Relaxed structures from a DFT study of (3-aminopropyl)triethoxysilane adsorbed on amorphous SiO2 with 4.1 F per nm²

They can include metastable forms and reference structures, such as a clean host or a free molecule. Learned potentials proposed many of the starting structures, and made any amorphous part.

A slab (C9F6H29NO57Si30), relaxed in r2SCAN+rVV10 with the first 34 atoms held:
132
Lattice="12.0481 0 0 -0.1842 12.0409 0 0 0 34" pbc="T T F"
H 6.495 8.504 5
H 1.397 2.37 5.221
H 5.891 4.253 5.189
H 11.44 11.547 5.236
O 0.269 11.591 5.618
O 0.771 2.226 5.933
O 8.161 3.645 6.092
H 10.633 4.226 6.212
Si 6.606 3.958 6.436
Si 6.571 8.685 6.449
Si 0.771 0.764 6.654
O 7.192 10.182 6.744
H 2.94 4.14 6.884
Si 9.444 3.98 7.027
O 5.941 2.668 7.147
O 7.549 7.546 7.092
O 5.076 8.57 7.086
O 2.237 0.405 7.21
O 6.488 5.182 7.481
O 9.145 0.083 7.704
O 11.695 0.874 7.784
O 9.067 5.368 7.81
O 3.884 10.753 7.875
O 9.703 2.679 7.951
Si 7.654 6.183 7.968
Si 7.948 10.878 8
Si 3.326 0.06 8.346
Si 10.2 1.178 8.301
Si 4.285 9.267 8.312
O 8.806 9.659 8.647
O 2.967 8.441 8.835
O 6.863 11.426 9.101
O 5.329 9.28 9.562
O 2.308 11.819 9.685
Si 2.988 4.305 8.334
O 2.959 5.893 8.517
O 4.469 1.166 8.658
Si 5.35 2.52 8.662
O 4.366 3.751 8.974
O 1.78 3.592 9.146
O 7.242 6.485 9.491
Si 2.823 7.045 9.613
O 6.498 2.629 9.822
O 10.324 1.067 9.898
Si 9.21 9.45 10.225
O 1.393 6.871 10.351
O 11.664 3.278 10.488
Si 1.225 3.329 10.647
O 4.114 7.058 10.605
O 10.71 9.893 10.556
O 8.962 7.934 10.733
Si 7.123 11.475 10.707
O 9.021 3.164 10.767
Si 10.429 2.339 10.902
Si 7.604 7.08 10.934
Si 4.95 8.423 10.927
Si 7.592 2.427 10.999
Si 1.982 0.295 11.126
O 7.949 0.86 11.05
O 8.194 10.355 11.094
O 1.868 1.93 11.198
H 4.278 4.412 11.401
O 0.344 11.719 11.362
O 6.38 7.971 11.541
O 1.548 4.599 11.629
Si 1.069 6.161 11.778
O 5.888 11.322 11.751
O 7.85 5.835 11.933
O 3.967 9.297 11.858
Si 11.504 10.463 11.86
O 2.803 11.719 12.244
O 11.555 6.189 12.262
O 10.748 1.785 12.376
O 0.347 9.266 12.429
O 7.13 2.754 12.526
C 4.499 4.567 12.458
H 5.57 4.736 12.554
H 3.975 5.467 12.783
H 4.497 2.449 12.874
O 1.828 7.075 12.886
Si 3.339 10.344 12.929
O 10.436 11.173 12.899
H 2.994 3.272 13.287
C 4.082 3.375 13.283
Si 10.335 0.636 13.427
Si 8.401 5.602 13.414
Si 5.93 11.331 13.39
F 9.167 4.228 13.502
Si 1.182 8.398 13.666
O 8.805 0.957 13.828
Si 7.454 1.846 13.846
Si 11.058 6.599 13.765
O 9.453 6.752 13.807
O 2.261 9.622 13.867
F 7.111 10.415 13.883
O 4.545 10.746 13.931
O 6.265 0.77 13.994
O 11.769 7.913 14.337
F 7.219 5.596 14.438
H 4.223 6.995 14.399
H 0.734 3.52 14.595
O 4.567 3.484 14.619
F 11.222 0.846 14.715
F 11.433 5.405 14.735
F 7.48 2.775 15.107
H 1.959 2.491 15.341
H 1.847 6.637 15.388
C 1.369 3.405 15.473
O 2.255 4.549 15.518
C 4.39 7.194 15.464
N 1.906 7.661 15.451
H 5.285 7.819 15.509
H 3.817 1.026 15.627
H 3.393 9.087 15.778
Si 3.844 4.28 15.851
C 3.24 8.035 16.009
H 1.191 7.916 16.127
H 5.717 5.663 16.217
C 4.649 5.901 16.262
C 3.972 0.919 16.702
H 5.685 2.22 16.727
H 11.909 2.477 16.678
C 0.551 3.32 16.739
H 4.539 0 16.865
H -0.029 4.232 16.878
H 3.202 7.932 17.097
H 3.002 0.821 17.194
O 3.977 3.315 17.159
C 4.734 2.106 17.253
H 4.451 6.089 17.323
H 1.205 3.18 17.601
H 4.949 1.963 18.314

A slab (C9F6H29NO57Si30), relaxed in r2SCAN+rVV10 with the first 34 atoms held:
132
Lattice="12.0481 0 0 -0.1842 12.0409 0 0 0 34" pbc="T T F"
H 6.495 8.504 5
H 1.397 2.37 5.221
H 5.891 4.253 5.189
H 11.44 11.547 5.236
O 0.269 11.591 5.618
O 0.771 2.226 5.933
O 8.161 3.645 6.092
H 10.633 4.226 6.212
Si 6.606 3.958 6.436
Si 6.571 8.685 6.449
Si 0.771 0.764 6.654
O 7.192 10.182 6.744
H 2.94 4.14 6.884
Si 9.444 3.98 7.027
O 5.941 2.668 7.147
O 7.549 7.546 7.092
O 5.076 8.57 7.086
O 2.237 0.405 7.21
O 6.488 5.182 7.481
O 9.145 0.083 7.704
O 11.695 0.874 7.784
O 9.067 5.368 7.81
O 3.884 10.753 7.875
O 9.703 2.679 7.951
Si 7.654 6.183 7.968
Si 7.948 10.878 8
Si 3.326 0.06 8.346
Si 10.2 1.178 8.301
Si 4.285 9.267 8.312
O 8.806 9.659 8.647
O 2.967 8.441 8.835
O 6.863 11.426 9.101
O 5.329 9.28 9.562
O 2.308 11.819 9.685
Si 2.988 4.305 8.333
O 2.96 5.893 8.517
O 4.469 1.166 8.658
Si 5.35 2.52 8.662
O 4.365 3.751 8.973
O 1.78 3.592 9.145
O 7.242 6.484 9.491
Si 2.822 7.045 9.612
O 6.498 2.629 9.822
O 10.323 1.067 9.898
Si 9.21 9.45 10.225
O 1.393 6.871 10.35
O 11.663 3.278 10.487
Si 1.224 3.329 10.646
O 4.114 7.058 10.605
O 10.71 9.892 10.556
O 8.961 7.934 10.733
Si 7.123 11.475 10.707
O 9.021 3.163 10.768
Si 10.428 2.338 10.902
Si 7.604 7.08 10.934
Si 4.95 8.423 10.927
Si 7.591 2.427 11
Si 1.981 0.295 11.126
O 7.949 0.859 11.051
O 8.194 10.355 11.093
O 1.867 1.929 11.197
H 4.279 4.41 11.393
O 0.343 11.718 11.361
O 6.379 7.971 11.541
O 1.546 4.599 11.628
Si 1.068 6.161 11.778
O 5.888 11.322 11.75
O 7.849 5.836 11.934
O 3.965 9.297 11.857
Si 11.505 10.462 11.86
O 2.801 11.718 12.244
O 11.555 6.191 12.262
O 10.748 1.784 12.376
O 0.349 9.266 12.429
O 7.129 2.753 12.527
C 4.496 4.562 12.451
H 5.565 4.735 12.552
H 3.966 5.458 12.778
H 4.502 2.442 12.859
O 1.828 7.075 12.885
Si 3.339 10.344 12.929
O 10.436 11.172 12.898
H 2.995 3.257 13.273
C 4.083 3.364 13.271
Si 10.335 0.635 13.427
Si 8.4 5.604 13.415
Si 5.931 11.33 13.39
F 9.165 4.229 13.505
Si 1.184 8.398 13.666
O 8.806 0.957 13.828
Si 7.454 1.846 13.847
Si 11.058 6.601 13.765
O 9.453 6.754 13.807
O 2.262 9.622 13.869
F 7.111 10.413 13.881
O 4.546 10.745 13.93
O 6.266 0.768 13.995
O 11.772 7.913 14.338
F 7.218 5.6 14.44
H 4.228 6.975 14.398
H 0.724 3.517 14.573
O 4.564 3.47 14.608
F 11.223 0.843 14.714
F 11.432 5.405 14.734
F 7.479 2.774 15.108
H 1.946 2.479 15.312
H 1.848 6.633 15.386
N 1.912 7.656 15.45
C 1.36 3.394 15.45
O 2.25 4.535 15.499
C 4.393 7.173 15.462
H 5.293 7.792 15.509
H 3.792 1.01 15.597
Si 3.836 4.262 15.84
H 3.408 9.073 15.766
C 3.249 8.025 16.003
H 1.199 7.913 16.128
H 5.709 5.637 16.225
C 4.642 5.879 16.262
C 3.938 0.896 16.672
H 5.662 2.183 16.715
H 11.899 2.464 16.652
C 0.544 3.304 16.717
H 4.313 12.013 16.834
H -0.034 4.217 16.862
O 3.961 3.29 17.144
H 3.212 7.928 17.092
H 2.964 0.803 17.157
C 4.706 2.074 17.235
H 4.435 6.067 17.322
H 1.199 3.158 17.577
H 4.914 1.922 18.297

A slab (C9F6H29NO57Si30), relaxed in r2SCAN+rVV10 with the first 34 atoms held:
132
Lattice="12.0481 0 0 -0.1842 12.0409 0 0 0 34" pbc="T T F"
H 6.495 8.504 5
H 1.397 2.37 5.221
H 5.891 4.253 5.189
H 11.44 11.547 5.236
O 0.269 11.591 5.618
O 0.771 2.226 5.933
O 8.161 3.645 6.092
H 10.633 4.226 6.212
Si 6.606 3.958 6.436
Si 6.571 8.685 6.449
Si 0.771 0.764 6.654
O 7.192 10.182 6.744
H 2.94 4.14 6.884
Si 9.444 3.98 7.027
O 5.941 2.668 7.147
O 7.549 7.546 7.092
O 5.076 8.57 7.086
O 2.237 0.405 7.21
O 6.488 5.182 7.481
O 9.145 0.083 7.704
O 11.695 0.874 7.784
O 9.067 5.368 7.81
O 3.884 10.753 7.875
O 9.703 2.679 7.951
Si 7.654 6.183 7.968
Si 7.948 10.878 8
Si 3.326 0.06 8.346
Si 10.2 1.178 8.301
Si 4.285 9.267 8.312
O 8.806 9.659 8.647
O 2.967 8.441 8.835
O 6.863 11.426 9.101
O 5.329 9.28 9.562
O 2.308 11.819 9.685
Si 2.993 4.31 8.316
O 2.96 5.894 8.531
O 4.468 1.167 8.661
Si 5.337 2.528 8.652
O 1.774 3.489 8.996
O 4.363 3.76 8.986
O 7.335 6.459 9.532
Si 2.841 7.036 9.651
O 6.517 2.639 9.774
O 10.329 1.105 9.907
Si 9.194 9.51 10.222
O 11.716 3.303 10.444
Si 1.289 3.303 10.53
O 1.529 6.753 10.523
O 10.657 10.088 10.508
O 4.181 7.072 10.599
O 9.032 3.227 10.704
O 9.033 7.993 10.741
Si 7.113 11.528 10.704
Si 10.449 2.419 10.861
Si 7.607 2.484 10.949
Si 4.989 8.441 10.94
Si 7.686 7.119 10.957
Si 2.01 0.314 11.12
O 7.953 0.91 11.064
O 1.936 1.931 11.142
O 8.15 10.377 11.098
O 0.336 11.837 11.399
O 1.792 4.505 11.451
O 6.441 8.006 11.522
O 5.863 11.408 11.733
Si 11.359 10.688 11.833
O 4.041 9.328 11.908
Si 1.484 6.031 12.068
O 8.004 5.997 12.08
O 2.817 11.715 12.233
H 4.686 5.449 12.28
O 10.715 1.95 12.377
O 7.109 2.895 12.444
O 0.082 9.444 12.485
O -0.083 5.994 12.631
O 1.999 7.492 12.734
O 10.289 11.387 12.852
Si 3.383 10.377 12.962
H 3.419 3.589 13.113
Si 10.259 0.841 13.442
C 4.704 5.303 13.364
Si 1.131 8.646 13.418
Si 5.919 11.465 13.368
F 9.308 4.309 13.547
Si 8.674 5.752 13.508
H 5.597 4.716 13.585
N 2.226 5.197 13.739
H 4.038 7.339 13.665
Si 7.37 2.028 13.798
C 3.52 4.447 13.776
H 5.756 7.122 13.835
O 6.197 0.929 13.918
O 8.754 1.206 13.889
O 9.819 6.814 13.892
O 2.233 9.73 13.903
F 7.162 10.634 13.864
H 1.504 4.529 14.004
Si 11.412 6.571 14.035
O 4.578 10.82 13.955
C 4.795 6.663 14.071
H 2.262 5.882 14.506
O 0.161 7.901 14.512
F 7.587 5.813 14.64
F 11.171 0.979 14.717
H 3.657 4.084 14.799
F 7.24 3.007 15.016
F 11.628 5.485 15.17
H 6.69 8.586 15.332
Si 4.548 6.683 15.908
O 2.914 6.764 16.07
C 6.484 8.555 16.407
H 5.742 10.565 16.527
O 5.035 5.303 16.63
O 5.193 7.989 16.638
H 7.488 10.412 16.798
H 7.065 5.097 16.939
H 7.248 7.922 16.873
H 1.315 8.717 16.965
C 6.518 9.949 16.985
H 1.308 6.235 17.209
C 2.23 6.807 17.331
H 5.907 2.979 17.537
C 6.137 5.113 17.517
C 1.932 8.236 17.725
H 2.857 8.804 17.834
H 2.838 6.303 18.091
H 6.343 9.923 18.062
C 5.954 3.804 18.249
H 6.187 5.95 18.223
H 1.392 8.258 18.674
H 5.032 3.814 18.832
H 6.792 3.629 18.926

A slab (C9F6H29NO57Si30), relaxed in r2SCAN+rVV10 with the first 34 atoms held:
132
Lattice="12.0481 0 0 -0.1842 12.0409 0 0 0 34" pbc="T T F"
H 6.495 8.504 5
H 1.397 2.37 5.221
H 5.891 4.253 5.189
H 11.44 11.547 5.236
O 0.269 11.591 5.618
O 0.771 2.226 5.933
O 8.161 3.645 6.092
H 10.633 4.226 6.212
Si 6.606 3.958 6.436
Si 6.571 8.685 6.449
Si 0.771 0.764 6.654
O 7.192 10.182 6.744
H 2.94 4.14 6.884
Si 9.444 3.98 7.027
O 5.941 2.668 7.147
O 7.549 7.546 7.092
O 5.076 8.57 7.086
O 2.237 0.405 7.21
O 6.488 5.182 7.481
O 9.145 0.083 7.704
O 11.695 0.874 7.784
O 9.067 5.368 7.81
O 3.884 10.753 7.875
O 9.703 2.679 7.951
Si 7.654 6.183 7.968
Si 7.948 10.878 8
Si 3.326 0.06 8.346
Si 10.2 1.178 8.301
Si 4.285 9.267 8.312
O 8.806 9.659 8.647
O 2.967 8.441 8.835
O 6.863 11.426 9.101
O 5.329 9.28 9.562
O 2.308 11.819 9.685
Si 2.986 4.287 8.338
O 3 5.885 8.477
O 4.479 1.156 8.66
Si 5.356 2.517 8.659
O 4.356 3.73 8.991
O 1.765 3.602 9.164
O 7.313 6.465 9.52
Si 2.844 7.023 9.578
O 6.548 2.644 9.762
O 10.302 1.052 9.898
Si 9.194 9.499 10.221
O 1.401 6.8 10.292
O 10.678 10.025 10.478
O 11.732 3.162 10.643
O 4.126 7.039 10.588
Si 1.291 3.291 10.691
O 9.006 7.986 10.748
Si 7.096 11.504 10.706
O 9.065 3.147 10.795
Si 4.972 8.398 10.919
Si 10.438 2.249 11
Si 7.603 2.471 10.981
Si 7.669 7.097 10.952
Si 2.013 0.306 11.128
O 7.888 0.886 11.105
O 8.162 10.377 11.104
O 2.034 1.935 11.221
O 0.317 11.866 11.293
O 6.407 7.959 11.524
O 1.677 4.574 11.645
Si 1.16 6.113 11.746
O 5.827 11.329 11.711
Si 11.449 10.639 11.761
O 4.005 9.257 11.888
O 7.993 5.942 12.031
O 0.342 9.395 12.235
O 11.686 6.136 12.344
O 2.727 11.607 12.262
O 7.037 2.894 12.446
O 10.622 1.653 12.451
O 1.921 7.165 12.743
O 10.449 11.213 12.886
Si 3.352 10.282 12.957
Si 1.149 8.498 13.307
Si 5.86 11.433 13.341
Si 8.506 5.739 13.53
Si 10.235 0.599 13.698
F 9.103 4.291 13.689
Si 7.326 2.022 13.795
O 6.168 0.886 13.883
O 8.718 1.254 13.917
Si 11.283 6.554 13.877
O 9.684 6.768 13.936
O 2.291 9.48 13.892
F 7.078 10.557 13.86
O 4.528 10.78 13.943
O 0.026 7.901 14.326
F 7.319 5.927 14.534
F 11.365 1.135 14.702
H 8.831 10.772 14.668
F 11.701 5.378 14.835
F 7.108 2.967 15.033
N 9.545 11.344 15.111
H 10.346 10.729 15.261
H 1.013 11.359 15.421
H 8.609 8.917 15.915
H 8.702 0.657 16.348
H 9.717 4.979 16.311
H 1.227 9.025 16.379
C 1.302 11.185 16.458
H 2.392 11.211 16.513
C 9.066 11.761 16.45
H 7.174 10.767 16.656
O 11.41 9.814 16.765
C 0.784 9.852 16.94
H 8.461 6.001 17.035
C 8.671 9.248 16.959
C 8.174 10.699 17.096
H 0.899 12.001 17.059
H 9.954 11.955 17.051
C 9.329 5.375 17.249
O 10.823 7.298 17.24
H 7.977 8.592 17.495
Si 10.373 8.835 17.566
H 8.996 4.53 17.856
C 10.397 6.152 17.985
H 1.029 9.707 17.998
H 11.282 5.529 18.142
H 8.065 10.952 18.154
H 10.029 6.466 18.97
O 10.371 9.093 19.181
H -0.038 7.917 19.682
C 11.406 8.735 20.094
H 0.018 9.598 20.231
H 10.151 7.458 21.292
C 10.795 8.33 21.416
H 10.193 9.144 21.82
H 11.576 8.083 22.137

A slab (C9F6H29NO57Si30), relaxed in r2SCAN+rVV10 with the first 34 atoms held:
132
Lattice="12.0481 0 0 -0.1842 12.0409 0 0 0 34" pbc="T T F"
H 6.495 8.504 5
H 1.397 2.37 5.221
H 5.891 4.253 5.189
H 11.44 11.547 5.236
O 0.269 11.591 5.618
O 0.771 2.226 5.933
O 8.161 3.645 6.092
H 10.633 4.226 6.212
Si 6.606 3.958 6.436
Si 6.571 8.685 6.449
Si 0.771 0.764 6.654
O 7.192 10.182 6.744
H 2.94 4.14 6.884
Si 9.444 3.98 7.027
O 5.941 2.668 7.147
O 7.549 7.546 7.092
O 5.076 8.57 7.086
O 2.237 0.405 7.21
O 6.488 5.182 7.481
O 9.145 0.083 7.704
O 11.695 0.874 7.784
O 9.067 5.368 7.81
O 3.884 10.753 7.875
O 9.703 2.679 7.951
Si 7.654 6.183 7.968
Si 7.948 10.878 8
Si 3.326 0.06 8.346
Si 10.2 1.178 8.301
Si 4.285 9.267 8.312
O 8.806 9.659 8.647
O 2.967 8.441 8.835
O 6.863 11.426 9.101
O 5.329 9.28 9.562
O 2.308 11.819 9.685
Si 3.014 4.299 8.33
O 3.017 5.893 8.479
O 4.472 1.163 8.658
Si 5.359 2.514 8.661
O 4.381 3.745 8.989
O 1.8 3.592 9.139
O 7.307 6.456 9.52
Si 2.847 7.028 9.584
O 6.535 2.621 9.785
O 10.345 1.099 9.902
Si 9.179 9.479 10.221
O 1.397 6.803 10.281
O 11.73 3.288 10.542
O 10.656 10.026 10.483
O 4.117 7.045 10.606
Si 1.3 3.316 10.658
O 9.002 7.963 10.742
Si 7.101 11.493 10.71
O 9.044 3.183 10.759
Si 10.459 2.37 10.908
Si 4.953 8.415 10.931
Si 7.612 2.44 10.977
Si 7.653 7.089 10.956
Si 2 0.29 11.135
O 7.96 0.867 11.053
O 8.144 10.346 11.101
O 1.952 1.925 11.203
O 0.312 11.814 11.335
O 6.397 7.963 11.519
O 1.702 4.583 11.62
Si 1.167 6.12 11.738
O 5.852 11.363 11.737
O 3.957 9.322 11.814
Si 11.414 10.604 11.785
O 7.963 5.933 12.039
O 11.694 6.104 12.331
O 0.221 9.338 12.307
O 2.727 11.63 12.274
O 10.733 1.832 12.396
O 7.099 2.8 12.478
O 1.908 7.178 12.736
O 10.371 11.249 12.867
Si 3.342 10.278 12.963
Si 10.285 0.704 13.449
H 4.182 3.45 13.383
Si 1.12 8.483 13.35
Si 5.887 11.372 13.379
F 9.217 4.21 13.521
Si 8.55 5.639 13.497
H 5.636 7.277 13.727
O 8.759 1.042 13.842
Si 7.394 1.904 13.813
H 3.547 1.883 13.917
H 2.485 3.301 13.867
Si 11.297 6.487 13.876
O 9.697 6.683 13.938
O 2.229 9.523 13.874
F 7.093 10.485 13.863
O 4.518 10.774 13.942
O 6.21 0.823 13.955
C 3.499 2.961 14.082
H 4.218 6.713 14.224
N 4.81 7.539 14.253
O 0.033 7.821 14.372
F 7.391 5.675 14.546
F 11.163 0.853 14.742
F 11.714 5.292 14.808
F 7.337 2.859 15.053
C 3.866 3.289 15.51
H 2.394 7.197 15.543
C 5.219 7.772 15.646
H 5.986 8.552 15.641
H 4.87 2.922 15.748
O 3.852 4.708 15.691
H 5.67 6.879 16.101
H 3.703 9.205 16.149
H 3.156 2.82 16.198
C 2.874 7.245 16.526
C 4.05 8.231 16.505
H 6.405 4.43 16.951
Si 3.261 5.494 16.997
H 2.096 7.618 17.203
O 1.936 4.636 17.433
H 11.331 4.674 17.54
H 4.417 8.367 17.526
H 11.9 6.345 17.555
C 6.471 4.467 18.039
C 11.823 5.433 18.149
O 4.328 5.571 18.235
H 6.993 5.384 18.318
H 4.57 3.509 18.407
H 7.061 3.613 18.378
C 1.145 4.954 18.576
C 5.091 4.442 18.661
H 11.201 5.64 19.023
H 1.063 4.049 19.184
H 1.647 5.712 19.191
H 5.155 4.488 19.752

The free adsorbate (C9H23NO3Si), relaxed in r2SCAN+rVV10:
37
C9H23NO3Si
N -2.373 -1.479 -2.431
C -1.069 -2.135 -2.3
C 0.048 -1.258 -2.854
C 0.117 0.135 -2.21
Si 0.231 0.178 -0.366
O -1.243 -0.134 0.271
C -1.727 0.333 1.529
C -2.602 1.553 1.344
O 1.367 -0.922 0.059
C 1.715 -1.207 1.411
C 0.928 -2.389 1.937
O 0.639 1.642 0.256
C 1.94 2.21 0.141
C 2.164 3.176 1.282
H -3.112 -2.158 -2.294
H -2.476 -0.804 -1.681
H -0.83 -2.407 -1.26
H -1.098 -3.066 -2.872
H 0.999 -1.775 -2.7
H -0.098 -1.147 -3.932
H -0.761 0.723 -2.502
H 0.981 0.678 -2.611
H -2.296 -0.487 1.977
H -0.891 0.566 2.196
H -3.433 1.327 0.675
H -2.021 2.37 0.917
H -3.009 1.879 2.303
H 1.552 -0.323 2.041
H 2.787 -1.423 1.427
H 1.104 -3.266 1.313
H -0.141 -2.174 1.93
H 1.23 -2.624 2.96
H 2.699 1.418 0.153
H 2.02 2.73 -0.821
H 1.407 3.961 1.269
H 3.148 3.641 1.201
H 2.103 2.657 2.24
